Relaxed surfaces of Ni2V2O7 (P21/c)

Miller indices refer to the conventional cell with roughly a = 6.5 Å, b = 8.3 Å, c = 9.3 Å, beta = 99.9°. A slab's termination, or an adsorbate's site, needn't be the most stable one. Unless it was free, the lattice is the bulk crystal's, which may come from another functional.

A (010) slab (16 Ni, 56 O and 16 V atoms), relaxed in r2SCAN+U:
88
Lattice="6.5332 0 0 1.6206 9.2193 0 0 0 33.2134" pbc="T T F"
O 2.656 3.469 6.954
V 2.943 3.474 8.508
O 4.627 3.629 8.903
O 2.784 1.72 9.227
O 6.007 6.328 9.203
O 1.818 4.506 9.347
O 6.841 8.943 9.28
Ni 6.358 4.366 9.386
Ni 4.864 1.643 9.532
O 6.707 2.3 9.724
V 6.623 7.542 10.149
V 1.564 1.77 10.538
O 1.538 6.969 10.927
Ni 1.843 4.965 11.337
O 1.3 0.305 11.365
O 6.388 4.585 11.384
O 3.795 5.558 11.42
Ni 3.37 7.53 11.416
O 4.629 1.42 11.459
O 5.366 8.055 11.458
O 2.114 2.954 11.635
V 5.048 4.907 12.391
V 4.183 0.263 12.536
O 1.972 5 13.441
O 2.993 7.557 13.38
Ni 1.002 0.334 13.502
O 2.942 0.945 13.508
O 4.551 3.478 13.452
O 5.489 6.022 13.506
O 7.172 9.143 13.51
Ni 2.484 2.954 13.614
O 0.572 2.311 13.842
V 2.369 6.332 14.388
V 5.755 2.876 14.695
O 7.547 6.885 15.242
O 0.952 0.059 15.521
Ni 5.637 6.252 15.483
Ni 7.123 8.874 15.527
O 2.637 3.211 15.584
O 6.165 4.226 15.628
O 3.585 5.743 15.626
O 5.178 8.24 15.58
O 5.129 1.658 15.7
V 3.917 8.925 16.517
V 3.106 4.316 16.699
O 5.939 6.268 17.516
O 2.774 1.133 17.589
O 4.367 3.63 17.636
O 3.447 7.82 17.632
O 6.975 8.836 17.587
Ni 4.826 1.642 17.732
Ni 6.313 4.265 17.688
O 1.762 4.668 17.694
O 6.737 2.275 17.974
V 6.565 7.486 18.52
V 1.559 1.723 18.827
O 1.383 6.921 19.373
Ni 3.294 7.564 19.602
O 4.679 1.412 19.709
O 6.361 4.534 19.706
Ni 1.813 4.944 19.713
O 3.752 5.554 19.708
O 1.161 0.39 19.775
O 2.183 2.947 19.836
O 5.361 8.087 19.763
V 4.993 4.873 20.68
V 4.238 0.297 20.825
O 2.925 7.564 21.581
O 2.985 0.948 21.796
Ni 2.559 2.92 21.8
O 4.556 3.446 21.757
O 5.439 6.03 21.757
O 7.198 9.195 21.832
Ni 1.033 0.356 21.878
O 2.111 4.915 21.851
O 0.728 2.359 22.289
V 2.374 6.379 22.677
V 5.812 2.933 23.067
O 7.517 6.91 23.492
Ni 5.674 6.253 23.684
Ni 7.168 8.976 23.83
O 6.031 4.334 23.936
O 2.629 9.115 23.868
O 5.197 1.718 24.012
O 3.595 6.329 23.989
O 5.437 8.239 24.312
V 3.754 8.083 24.708
O 3.466 8.08 26.261

A (100) slab (16 Ni, 56 O and 16 V atoms), relaxed in r2SCAN+U:
88
Lattice="8.2951 0 0 0 9.3607 0 0 0 28.3658" pbc="T T F"
O 1.21 3.701 7.251
O 2.939 8.38 7.251
O 0.948 0.577 8.532
O 3.283 2.498 8.548
O 3.203 5.258 8.532
O 0.866 7.178 8.549
V 2.111 3.747 8.551
V 2.039 8.426 8.551
O 7.011 2.251 9.214
Ni 5.027 2.435 9.199
O 5.434 6.931 9.214
Ni 7.418 7.116 9.2
V 8.051 0.951 9.698
V 4.395 5.632 9.697
O 5.415 4.251 9.808
O 7.031 8.932 9.809
O 1.037 3.711 9.969
O 3.114 8.391 9.968
Ni 7.391 4.023 10.06
Ni 5.055 8.703 10.06
O 4.785 1.239 10.729
O 7.66 5.919 10.729
O 0.587 1.187 11.173
O 3.564 5.867 11.173
Ni 1.034 3.046 11.862
O 7.307 3.352 11.93
Ni 3.117 7.726 11.862
O 5.138 8.033 11.93
O 3.091 2.984 12.049
O 1.059 7.664 12.049
V 3.979 1.562 12.208
V 0.171 6.243 12.208
O 2.939 0.286 12.591
O 1.211 4.966 12.591
Ni 0.911 0.227 12.908
Ni 3.239 4.907 12.908
O 5.193 4.592 13.076
O 7.252 9.272 13.076
V 6.307 3.416 13.315
V 6.138 8.097 13.314
O 5.236 1.913 13.493
O 7.209 6.594 13.493
O 1.047 2.111 13.695
O 3.103 6.792 13.695
O 7.25 3.856 14.67
O 5.195 8.536 14.67
O 3.062 4.054 14.873
O 1.088 8.735 14.873
V 1.991 2.551 15.051
V 2.159 7.231 15.051
O 3.104 1.376 15.29
O 1.046 6.056 15.289
Ni 5.058 1.06 15.458
Ni 7.387 5.74 15.458
O 7.086 1.001 15.775
O 5.359 5.681 15.774
V 4.318 4.405 16.158
V 8.127 9.085 16.158
O 5.207 2.983 16.317
O 7.238 7.664 16.317
O 0.99 2.615 16.436
O 3.16 7.295 16.436
Ni 7.264 2.922 16.504
Ni 5.181 7.602 16.503
O 4.734 0.1 17.193
O 7.711 4.781 17.193
O 0.637 0.048 17.637
O 3.513 4.729 17.637
Ni 0.907 1.944 18.306
Ni 3.243 6.625 18.306
O 7.261 2.256 18.397
O 5.184 6.936 18.397
O 2.883 1.716 18.557
O 1.267 6.396 18.557
V 3.903 0.336 18.668
V 0.247 5.016 18.668
Ni 3.27 3.532 19.166
O 1.287 3.716 19.151
Ni 0.88 8.213 19.166
O 2.864 8.396 19.151
O 5.095 0.71 19.834
V 6.186 2.221 19.814
O 5.014 3.469 19.817
O 7.35 5.39 19.834
V 6.259 6.901 19.814
O 7.431 8.149 19.817
O 7.087 2.268 21.115
O 5.358 6.947 21.115

A (001) slab (16 Ni, 56 O and 16 V atoms), relaxed in r2SCAN+U:
88
Lattice="6.5332 0 0 0 8.2951 0 0 0 34.2657" pbc="T T F"
O 1.091 3.329 7.209
O 5.751 5.031 8.096
V 0.623 4.143 8.482
O 3.755 2.981 8.664
Ni 3.992 4.867 8.719
O 2.034 5.364 9.003
O 2.124 0.97 9.387
O 0.352 3.039 9.835
Ni 0.243 1.059 9.915
V 3.401 1.898 9.863
O 4.79 0.877 10.111
O 0.148 7.327 10.094
V 1.523 6.343 10.452
O 4.53 5.261 10.611
Ni 4.763 7.275 10.66
O 2.794 7.252 11.18
O 2.975 3.023 11.312
O 1.052 5.204 11.533
Ni 0.882 3.226 11.802
O 0.541 1.166 11.915
V 4.133 4.271 11.944
O 5.508 3.459 12.499
O 5.132 7.58 12.589
V 6.491 0.152 13.13
O 3.509 5.283 13.159
Ni 3.21 7.336 13.183
O 3.064 1.024 13.425
O 1.176 7.198 13.689
O 1.352 3.095 13.829
O 6.088 1.087 14.477
V 2.596 2.145 14.525
Ni 5.941 3.138 14.481
O 5.88 5.142 14.76
O 3.949 3.131 14.881
V 0.695 6.128 15.12
Ni 3.895 5.136 15.164
O 3.736 7.191 15.204
O 1.947 5.174 15.799
O 2.122 1.077 15.963
O 0.227 7.242 16.225
Ni 0.073 0.93 16.485
O 6.298 2.973 16.497
V 3.336 8.13 16.553
O 4.692 0.685 17.114
O 4.323 4.833 17.152
V 5.679 3.982 17.712
Ni 2.409 5.077 17.78
O 2.717 7.12 17.769
O 2.255 3.095 18.041
O 0.359 5.224 18.303
O 0.535 1.027 18.467
Ni 5.12 0.988 19.101
V 1.787 1.981 19.145
O 5.279 3.043 19.062
O 5.066 7.278 19.384
O 3.135 0.994 19.506
V 6.418 6.293 19.74
O 2.926 5.235 19.788
Ni 3.074 7.286 19.784
O 1.13 7.243 20.437
O 1.306 3.051 20.577
O 5.951 5.171 20.841
O 5.506 1.135 21.107
Ni 5.805 3.189 21.083
V 2.524 4.3 21.135
O 3.883 3.433 21.677
O 3.506 7.606 21.767
V 4.882 0.124 22.321
O 1.941 5.314 22.35
Ni 1.599 7.373 22.464
O 1.43 1.056 22.733
O 6.04 7.17 22.953
O 6.22 3.104 23.085
Ni 4.251 3.128 23.605
O 4.485 1.114 23.655
V 0.958 2.196 23.813
O 2.333 3.179 24.172
O 4.225 5.024 24.155
Ni 2.239 5.207 24.351
V 5.613 6.046 24.403
O 2.129 7.187 24.431
O 0.357 5.117 24.878
O 0.448 1.217 25.263
Ni 5.023 0.72 25.547
O 5.26 7.128 25.602
V 1.858 8.291 25.783
O 3.264 0.883 26.17
O 1.39 7.477 27.057
